Relaxed structures: Fm-3m NaCl(110) on Cmcm Sr3Sn2O7(100)

3 cells of NaCl(110) on 2 of Sr3Sn2O7(100), with [001] along [001]; the film is strained by +2.8% and −1.7% in the plane and +0.3% along its normal. The learned potential PET-MAD placed the film on the substrate, for up to three pairs of terminations. DFT then relaxed up to 6 Å on each side of the interface, with the rest of the substrate held and the rest of the film rigid, and the same atoms of each slab alone.

The interface (30 Cl, 30 Na, 56 O, 16 Sn and 24 Sr atoms), relaxed in r2SCAN+rVV10:
156
Lattice="5.7091 0 0 0 11.5818 0 0 0 51.84" pbc="T T F"
O 1.438 1.78 6.71
O 4.27 4.007 6.71
O 1.438 7.571 6.71
O 4.27 9.798 6.71
Sr 4.271 1.554 6.93
Sr 1.43 4.234 6.932
Sr 4.271 7.345 6.93
Sr 1.43 10.025 6.932
O 5.701 0.005 8.454
O 2.845 5.782 8.468
O 5.701 5.796 8.454
O 2.845 11.572 8.468
Sn 1.426 1.437 8.709
Sn 4.282 4.35 8.709
Sn 1.426 7.228 8.709
Sn 4.282 10.141 8.709
O 0.005 2.9 9.019
O 2.86 2.887 9.027
O 0.005 8.69 9.019
O 2.86 8.678 9.027
O 1.421 1.052 10.728
Sr 4.281 1.466 10.739
Sr 1.431 4.325 10.737
O 4.282 4.738 10.728
O 1.421 6.843 10.728
Sr 4.281 7.257 10.739
Sr 1.431 10.116 10.737
O 4.282 10.529 10.728
O 0 2.896 12.449
O 2.854 2.896 12.449
O 0 8.686 12.449
O 2.854 8.686 12.449
Sn 1.427 1.442 12.745
Sn 4.282 4.349 12.745
Sn 1.427 7.233 12.745
Sn 4.282 10.14 12.745
O 0 0 12.987
O 2.854 0 12.987
O 0 5.791 12.987
O 2.854 5.791 12.987
Sr 4.282 1.51 14.56
Sr 1.427 4.281 14.56
Sr 4.282 7.301 14.56
Sr 1.427 10.072 14.56
O 1.427 1.758 14.771
O 4.282 4.033 14.771
O 1.427 7.549 14.771
O 4.282 9.824 14.771
O 4.282 1.137 16.943
O 1.427 4.654 16.943
O 4.282 6.928 16.943
O 1.427 10.445 16.943
Sr 1.427 1.386 17.154
Sr 4.282 4.405 17.154
Sr 1.427 7.177 17.154
Sr 4.282 10.196 17.154
O 0 2.896 18.727
O 2.854 2.896 18.727
O 0 8.686 18.727
O 2.854 8.686 18.727
Sn 4.282 1.453 18.969
Sn 1.427 4.338 18.969
Sn 4.282 7.244 18.969
Sn 1.427 10.128 18.969
O 0 0 19.265
O 2.854 0 19.265
O 0 5.791 19.265
O 2.854 5.791 19.265
Sr 4.362 4.317 20.947
Sr 1.448 1.422 21.004
O 4.316 1.788 21.02
O 1.308 3.954 20.995
Sr 1.454 7.239 20.968
O 4.282 7.628 20.967
O 1.331 9.805 20.984
Sr 4.346 10.154 20.962
O 3.049 5.572 22.636
O 2.995 11.396 22.704
O 0.173 5.965 22.787
O 0.133 0.168 22.92
Sn 1.431 4.348 23.026
Sn 4.223 7.247 22.958
Sn 1.416 10.104 23.013
Sn 4.221 1.468 23.065
O 2.598 2.682 23.144
O 2.562 8.421 23.103
O 5.477 8.9 23.169
O 5.524 3.058 23.358
Sr 1.329 1.321 24.809
Sr 4.209 4.573 24.806
Sr 1.172 7.242 24.824
Sr 4.191 10.195 24.791
O 4.298 7.023 24.936
O 1.652 4.742 25.038
O 3.989 1.135 25.081
O 1.61 10.273 25.058
Na 1.948 4.926 27.347
Na 1.914 9.699 27.303
Na 3.554 1.416 27.353
Cl 4.963 9.339 27.487
Cl 0.498 1.471 27.604
Cl 4.968 5.1 27.573
Cl 2.184 7.274 29.041
Na 5.056 7.244 29.226
Cl 2.682 11.149 29.442
Cl 2.667 3.343 29.454
Na 5.516 3.356 29.522
Na 5.511 11.115 29.491
Na 2.494 5.362 31.279
Na 2.492 9.128 31.279
Cl 5.353 9.132 31.343
Cl 5.418 1.442 31.415
Na 2.558 1.455 31.39
Cl 5.356 5.36 31.357
Cl 2.515 3.382 33.328
Na 5.369 3.382 33.328
Cl 2.515 7.243 33.328
Na 5.369 7.243 33.328
Cl 2.515 11.104 33.328
Na 5.369 11.104 33.328
Na 2.515 1.452 35.297
Cl 5.369 1.452 35.297
Na 2.515 5.313 35.297
Cl 5.369 5.313 35.297
Na 2.515 9.173 35.297
Cl 5.369 9.173 35.297
Cl 2.515 3.382 37.265
Na 5.369 3.382 37.265
Cl 2.515 7.243 37.265
Na 5.369 7.243 37.265
Cl 2.515 11.104 37.265
Na 5.369 11.104 37.265
Na 2.515 1.452 39.234
Cl 5.369 1.452 39.234
Na 2.515 5.313 39.234
Cl 5.369 5.313 39.234
Na 2.515 9.173 39.234
Cl 5.369 9.173 39.234
Cl 2.515 3.382 41.218
Na 5.365 3.383 41.173
Cl 2.515 7.242 41.218
Na 5.365 7.244 41.173
Cl 2.515 11.103 41.218
Na 5.365 11.105 41.173
Na 2.522 1.455 43.241
Cl 5.37 1.453 43.154
Na 2.522 5.315 43.241
Cl 5.37 5.314 43.154
Na 2.522 9.176 43.241
Cl 5.37 9.174 43.154
Na 5.372 3.381 44.975
Na 5.372 7.242 44.975
Na 5.372 11.102 44.975
Cl 2.518 3.383 45.16
Cl 2.518 7.243 45.16
Cl 2.518 11.104 45.16

The strained slab of Fm-3m NaCl(110) alone (30 Cl and 30 Na atoms), relaxed in r2SCAN+rVV10:
60
Lattice="5.7091 0 0 0 11.5818 0 0 0 32" pbc="T T F"
Cl 5.376 1.456 7.122
Cl 5.38 5.317 7.12
Cl 5.368 9.179 7.119
Na 2.523 1.455 7.304
Na 2.541 5.316 7.304
Na 2.499 9.176 7.303
Na 5.377 3.388 9.036
Na 5.372 7.25 9.034
Na 5.378 11.109 9.034
Cl 2.522 3.388 9.131
Cl 2.518 7.249 9.13
Cl 2.516 11.108 9.129
Na 2.529 1.456 11.11
Cl 5.375 1.455 11.068
Na 2.524 5.318 11.109
Cl 5.373 5.316 11.068
Na 2.522 9.178 11.11
Cl 5.373 9.177 11.067
Cl 2.52 3.386 13.049
Na 5.375 3.386 13.049
Cl 2.52 7.246 13.049
Na 5.375 7.246 13.049
Cl 2.52 11.107 13.049
Na 5.375 11.107 13.049
Na 2.52 1.455 15.017
Cl 5.375 1.455 15.017
Na 2.52 5.316 15.017
Cl 5.375 5.316 15.017
Na 2.52 9.177 15.017
Cl 5.375 9.177 15.017
Cl 2.52 3.386 16.986
Na 5.375 3.386 16.986
Cl 2.52 7.246 16.986
Na 5.375 7.246 16.986
Cl 2.52 11.107 16.986
Na 5.375 11.107 16.986
Na 2.52 1.455 18.955
Cl 5.375 1.455 18.955
Na 2.52 5.316 18.955
Cl 5.375 5.316 18.955
Na 2.52 9.177 18.955
Cl 5.375 9.177 18.955
Cl 2.521 3.385 20.939
Na 5.371 3.386 20.895
Cl 2.521 7.245 20.939
Na 5.371 7.247 20.895
Cl 2.521 11.106 20.939
Na 5.371 11.108 20.895
Cl 5.376 1.456 22.875
Cl 5.376 5.317 22.875
Cl 5.376 9.178 22.875
Na 2.528 1.458 22.962
Na 2.528 5.318 22.962
Na 2.528 9.179 22.962
Na 5.377 3.384 24.696
Na 5.377 7.245 24.696
Na 5.377 11.105 24.696
Cl 2.524 3.386 24.881
Cl 2.524 7.247 24.881
Cl 2.524 11.107 24.881
